Relaxed structures: Fm-3m ZrO2(110) on Fm-3m YN(100)

2 cells of ZrO2(110) on 3 of YN(100), with [1-10] along [011]; the film is strained by +2.0% and −3.8% in the plane and +2.1% along its normal. The learned potential PET-MAD placed the film on the substrate, for up to three pairs of terminations. DFT then relaxed up to 6 Å on each side of the interface, with the rest of the substrate held and the rest of the film rigid, and the same atoms of each slab alone.

The interface (30 N, 44 O, 30 Y and 22 Zr atoms), relaxed in r2SCAN+rVV10:
126
Lattice="3.4554 0 0 0 10.3662 0 0 0 56" pbc="T T F"
Y 1.728 1.726 6.652
N 3.451 3.452 6.689
Y 1.728 5.181 6.652
N 3.451 6.907 6.689
Y 1.728 8.636 6.652
N 3.451 10.363 6.689
Y 0.003 0 9.033
N 1.723 1.727 9.016
Y 0.003 3.456 9.033
N 1.723 5.182 9.016
Y 0.003 6.911 9.033
N 1.723 8.638 9.016
N 0 0 11.486
Y 1.728 1.728 11.486
N 0 3.455 11.486
Y 1.728 5.183 11.486
N 0 6.911 11.486
Y 1.728 8.639 11.486
Y 0 0 13.93
N 1.728 1.728 13.93
Y 0 3.455 13.93
N 1.728 5.183 13.93
Y 0 6.911 13.93
N 1.728 8.639 13.93
N 0 0 16.373
Y 1.728 1.728 16.373
N 0 3.455 16.373
Y 1.728 5.183 16.373
N 0 6.911 16.373
Y 1.728 8.639 16.373
Y 0 0 18.816
N 1.728 1.728 18.816
Y 0 3.455 18.816
N 1.728 5.183 18.816
Y 0 6.911 18.816
N 1.728 8.639 18.816
N 0 0 21.259
Y 1.728 1.728 21.259
N 0 3.455 21.259
Y 1.728 5.183 21.259
N 0 6.911 21.259
Y 1.728 8.639 21.259
Y 0 0 23.703
N 1.728 1.728 23.703
Y 0 3.455 23.703
N 1.728 5.183 23.703
Y 0 6.911 23.703
N 1.728 8.639 23.703
N 3.454 0.045 26.103
N 3.455 6.872 26.113
Y 1.728 8.632 26.054
Y 1.729 1.756 26.201
Y 1.729 5.154 26.218
N 3.454 3.454 26.269
N 1.726 8.645 28.303
Y 0.001 7.043 28.493
Y 0 10.24 28.465
N 1.727 1.611 28.807
N 1.726 5.308 28.795
Y 0 3.435 28.974
O 3.454 10.087 30.75
O 3.455 7.26 30.787
Zr 1.727 0.958 31.049
O 3.454 2.275 31.014
O 3.455 4.695 30.959
Zr 1.727 5.834 31.041
Zr 3.455 8.574 32.461
O 1.727 9.732 32.617
O 1.727 7.147 32.713
O 1.727 1.989 32.848
Zr 3.455 3.437 32.771
O 1.727 4.583 32.798
O 3.455 5.147 34.62
O 3.455 7.78 34.559
O 3.455 10.331 34.632
Zr 1.727 1.035 34.728
O 3.454 2.562 34.663
Zr 1.727 6.275 34.66
O 1.726 2.279 36.472
Zr 3.454 3.594 36.472
O 1.727 4.907 36.472
O 1.726 7.462 36.472
Zr 3.454 8.777 36.472
O 1.727 10.09 36.472
Zr 1.727 1.002 38.306
O 3.455 2.316 38.305
O 3.454 4.871 38.306
Zr 1.727 6.186 38.306
O 3.455 7.499 38.305
O 3.454 10.054 38.306
O 1.726 2.279 40.139
Zr 3.454 3.594 40.139
O 1.727 4.907 40.139
O 1.726 7.462 40.139
Zr 3.454 8.777 40.139
O 1.727 10.09 40.139
Zr 1.727 1.002 41.972
O 3.455 2.316 41.972
O 3.454 4.871 41.973
Zr 1.727 6.186 41.972
O 3.455 7.499 41.972
O 3.454 10.054 41.973
O 1.726 2.279 43.806
Zr 3.454 3.594 43.806
O 1.727 4.907 43.806
O 1.726 7.462 43.806
Zr 3.454 8.777 43.806
O 1.727 10.09 43.806
Zr 1.728 1.001 45.549
Zr 1.728 6.185 45.549
O 0 2.306 45.626
O 0 4.877 45.627
O 0 7.489 45.626
O 0 10.06 45.627
O 1.728 2.289 47.462
O 1.728 4.892 47.463
O 1.728 7.473 47.462
O 1.728 10.075 47.463
Zr 0.001 3.593 47.671
Zr 0.001 8.776 47.671
Zr 1.727 1.001 49.055
Zr 1.727 6.185 49.055
O 3.455 2.258 49.346
O 3.454 4.933 49.348
O 3.455 7.441 49.346
O 3.454 10.116 49.348

The strained slab of Fm-3m ZrO2(110) alone (44 O and 22 Zr atoms), relaxed in r2SCAN+rVV10:
66
Lattice="3.4554 0 0 0 10.3662 0 0 0 32" pbc="T T F"
O 3.452 2.857 6.708
O 3.452 8.04 6.708
O 3.452 0.371 6.792
O 3.452 5.554 6.792
Zr 1.725 1.681 7.086
Zr 1.725 6.864 7.086
Zr 3.452 4.214 8.358
Zr 3.453 9.398 8.358
O 1.725 3.036 8.61
O 1.725 8.219 8.61
O 1.725 0.419 8.695
O 1.725 5.602 8.695
O 3.453 4.674 10.52
O 3.453 9.857 10.519
Zr 1.725 1.002 10.728
O 3.453 2.089 10.653
Zr 1.725 6.185 10.728
O 3.453 7.272 10.653
O 1.725 2.309 12.432
Zr 3.453 3.623 12.432
O 1.726 4.937 12.432
O 1.725 7.492 12.432
Zr 3.453 8.806 12.432
O 1.726 10.12 12.432
Zr 1.726 1.032 14.266
O 3.453 2.345 14.265
O 3.453 4.9 14.266
Zr 1.726 6.215 14.266
O 3.453 7.528 14.265
O 3.453 10.083 14.266
O 1.725 2.309 16.099
Zr 3.453 3.623 16.099
O 1.726 4.937 16.099
O 1.725 7.492 16.099
Zr 3.453 8.806 16.099
O 1.726 10.12 16.099
Zr 1.726 1.032 17.933
O 3.453 2.345 17.932
O 3.453 4.9 17.933
Zr 1.726 6.215 17.933
O 3.453 7.528 17.932
O 3.453 10.083 17.933
O 1.725 2.309 19.766
Zr 3.453 3.623 19.766
O 1.726 4.937 19.766
O 1.725 7.492 19.766
Zr 3.453 8.806 19.766
O 1.726 10.12 19.766
Zr 1.726 1.031 21.509
Zr 1.726 6.214 21.509
O 3.455 2.335 21.586
O 3.454 4.906 21.587
O 3.455 7.518 21.586
O 3.454 10.089 21.587
O 1.727 2.319 23.422
O 1.727 4.921 23.423
O 1.727 7.502 23.422
O 1.727 10.104 23.423
Zr 0 3.622 23.631
Zr 0 8.805 23.631
Zr 1.726 1.031 25.015
Zr 1.726 6.214 25.015
O 3.453 2.287 25.306
O 3.453 4.963 25.308
O 3.453 7.47 25.306
O 3.453 10.146 25.308
